Relaxed surfaces of Cu3Ru4O12 (Im-3)

Miller indices refer to the conventional cell with roughly a = 7.4 Å. A slab's termination, or an adsorbate's site, needn't be the most stable one. Unless it was free, the lattice is the bulk crystal's, which may come from another functional.

A (411) slab (18 Cu, 72 O and 24 Ru atoms, net moment 33.7 μB), relaxed in r2SCAN with the first 41 atoms held:
114
Lattice="10.3811 0 0 -5.1906 11.0109 0 0 0 24.3506" pbc="T T F"
O 7.817 4.342 10.22
O 8.743 1.689 10.67
O -0.926 9.888 10.745
Ru 0 0.612 10.847
Ru 5.191 0.612 10.847
Cu -2.595 6.117 10.847
O -0.713 6.087 10.837
Cu 2.595 6.117 10.847
O 6.116 2.346 10.95
O 5.903 6.147 10.858
O -3.552 10.545 11.024
O -2.627 7.892 11.475
O 4.265 4.092 11.567
O 3.552 1.339 11.662
Ru 2.595 3.059 11.712
Ru 7.786 3.059 11.712
Cu 0 8.564 11.712
O 1.638 4.778 11.763
O 0.926 2.025 11.858
O 2.627 9.236 11.95
O 3.552 6.583 12.401
O -0.926 3.771 12.475
Cu 2.595 0 12.578
O 5.903 0.03 12.588
Cu 7.786 0 12.578
Ru 0 5.505 12.578
Ru 5.191 5.505 12.578
O 4.478 10.981 12.567
O 0.926 7.24 12.68
O 6.829 4.428 12.755
O 7.754 1.775 13.205
O -0.926 8.986 13.297
Cu 0 2.447 13.443
O -1.638 6.232 13.393
Ru -2.595 7.952 13.443
Ru 2.595 7.952 13.443
O -3.552 9.672 13.493
O 6.116 6.919 13.588
O 2.627 3.119 13.68
O 3.552 0.466 14.131
O 4.265 8.664 14.205
O 5.659 0.942 6.267
O 0.071 0.301 6.987
O 3.678 3.083 7.124
O 1.046 3.398 7.394
O 4.32 7.102 7.415
O 0.78 7.185 7.417
Cu 2.55 7.496 7.414
Ru 5.094 1.955 7.458
Ru -0.029 1.951 7.594
Cu -2.798 7.48 7.621
O 8.614 2.532 7.951
O -1.002 5.292 8.112
O 6.716 5.884 8.081
O 2.618 9.189 8.09
Cu 5.605 9.97 8.231
Ru 2.584 4.148 8.296
Ru 7.819 4.329 8.345
O 6.146 3.203 8.43
O -2.803 10.384 8.488
O -1.491 7.93 8.852
O 4.462 1.071 9.012
O 4.243 4.953 9.044
Ru 0.043 6.704 9.025
Ru 5.091 6.694 9.042
O 6.173 8.364 9.021
Cu 2.59 1.123 9.107
Cu 7.764 1.235 9.052
O 0.746 1.45 9.248
O 1.656 5.551 9.279
O 2.716 2.908 9.739
O 4.287 10.304 9.728
Ru 2.616 9.195 9.906
O 1.589 10.913 9.901
Cu 5.205 3.667 10.018
O 3.602 7.484 9.997
Ru -2.566 9.179 9.981
O 0.983 8.101 10.119
Cu 2.609 4.899 14.308
Cu 7.764 4.913 14.316
O 0.739 4.967 14.329
Ru 0.019 10.362 14.292
O 0.907 1.103 14.422
O 4.472 4.919 14.42
Ru 5.236 10.372 14.389
O 1.584 9.247 14.478
O 2.47 6.711 14.929
O -0.918 3.015 15.057
Ru 2.539 1.813 15.184
Cu 5.165 7.315 15.227
O 8.846 0.13 15.29
O 6.818 3.601 15.296
Ru 7.893 1.891 15.367
O -2.382 7.954 15.407
O 6.279 0.632 15.493
O 4.296 2.476 15.948
O -4.399 9.735 15.954
Ru 5.161 4.138 16.063
Ru 0.32 4.363 16.084
Cu -2.542 9.77 16.067
O -0.656 9.864 16.061
Cu 2.445 9.981 16.098
O 1.603 3.079 16.219
O 6.189 6.03 16.225
Ru -2.403 6.314 16.33
Cu 4.663 0.713 16.489
O 2.727 0.568 16.638
Ru 2.41 7.152 16.771
O 4.155 7.325 16.84
O -1.133 5.261 16.986
O 7.956 1.939 17.105
O 1.44 5.643 17.11
O 1.695 8.713 17.19
O 4.694 4.559 17.606

A (321) slab (18 Cu, 72 O and 24 Ru atoms, net moment 37.6 μB), relaxed in r2SCAN with the first 48 atoms held:
114
Lattice="6.3571 0 0 -2.119 15.8575 0 0 0 28.0962" pbc="T T F"
O -0.026 10.041 11.531
Ru 1.06 3.964 11.869
Cu 4.238 3.964 11.869
Cu 0 11.893 11.869
Ru 3.179 11.893 11.869
O 0.026 13.745 12.207
O 4.212 15.377 12.396
O 0.582 2.17 12.524
O -0.582 4.765 12.604
O -0.026 7.429 12.661
O 3.656 6.466 12.769
Cu 2.119 1.133 12.85
Ru 5.298 1.133 12.85
Ru 1.06 9.061 12.85
O -1.537 11.657 12.931
O 2.145 10.693 13.039
O 2.701 13.357 13.096
O 3.656 0.095 13.176
O 4.264 2.746 13.304
O 2.093 4.377 13.493
Cu 2.119 6.23 13.831
Ru 5.298 6.23 13.831
Ru 1.06 14.158 13.831
Cu 4.238 14.158 13.831
O 2.145 8.082 14.169
O -0.026 9.714 14.358
O 0.582 12.364 14.486
O 2.093 1.766 14.623
O -0.582 14.96 14.566
O 5.775 0.803 14.731
Ru 3.179 3.398 14.812
Ru -1.06 11.327 14.812
Cu 2.119 11.327 14.812
O 0.582 5.993 14.892
O 4.264 5.03 15.001
O 4.82 7.694 15.057
O 3.656 10.289 15.138
O 4.264 12.94 15.266
O 2.093 14.572 15.455
Ru 1.06 0.566 15.793
Cu 4.238 0.566 15.793
Cu 0 8.495 15.793
Ru 3.179 8.495 15.793
O 4.264 2.419 16.131
O 2.093 4.05 16.32
O 2.701 6.701 16.448
O 1.537 9.296 16.528
O 2.093 11.96 16.585
O -1.757 15.463 7.159
Cu -0.133 15.721 8.075
Ru 3.205 15.153 8.171
O 2.568 13.415 8.278
O 3.783 0.368 8.484
O 2.111 10.94 8.533
O 1.611 1.726 8.869
Cu 4.021 12.255 8.892
Ru 1.012 12.379 9.011
O -0.653 11.343 9.077
O 0.54 8.833 9.199
O -0.078 14.046 9.233
O 4.104 15.733 9.733
Cu 0.045 1.77 9.924
Cu 2.116 9.615 9.853
Ru 3.13 1.615 9.987
Ru -0.956 9.579 9.96
O 0.142 3.565 10.312
O 4.824 7.748 10.376
O 4.175 5.24 10.483
O 3.663 10.425 10.586
O 4.145 13.107 10.673
O 1.498 12.204 10.822
Cu 0.004 6.788 10.856
Ru -1.071 14.674 10.868
O 4.831 1.572 10.972
Ru 3.236 6.723 10.963
O 2.258 0.402 11.111
O 2.696 3.144 11.122
O 1.523 5.749 11.062
O 2.132 8.392 11.297
O -0.588 11.021 16.689
O 2.718 0.377 16.833
Ru 1.076 5.637 16.805
Cu 4.243 5.679 16.783
Ru 3.232 13.556 16.842
O -2.029 15.211 17.036
O 0.593 2.007 17.051
O -0.568 4.628 17.117
O 0.034 7.279 17.211
O 4.171 8.932 17.437
Cu 2.157 2.821 17.682
Ru 5.314 2.817 17.758
Ru 1.158 10.653 17.75
Cu 4.222 10.808 17.796
O 4.235 12.639 18.048
O 2.108 14.246 18.289
O 3.661 3.698 18.378
O 4.837 1.008 18.504
O 4.174 6.381 18.552
Ru 1.081 15.721 18.606
O 1.532 5.389 18.72
Ru -0.923 7.912 18.697
O 2.631 10.621 18.785
O 0.025 9.572 18.867
Cu -2.029 15.85 18.875
O 2.316 1.666 19.114
O -0.402 15.006 19.249
O -0.152 3.335 19.467
Ru 3.291 5.001 19.699
Cu -0.049 5.257 19.821
O -0.073 7.098 20.059
Ru 1.141 2.365 20.412
O 0.258 0.83 20.588
O 2.257 3.779 20.82
O 4.715 5.048 20.787
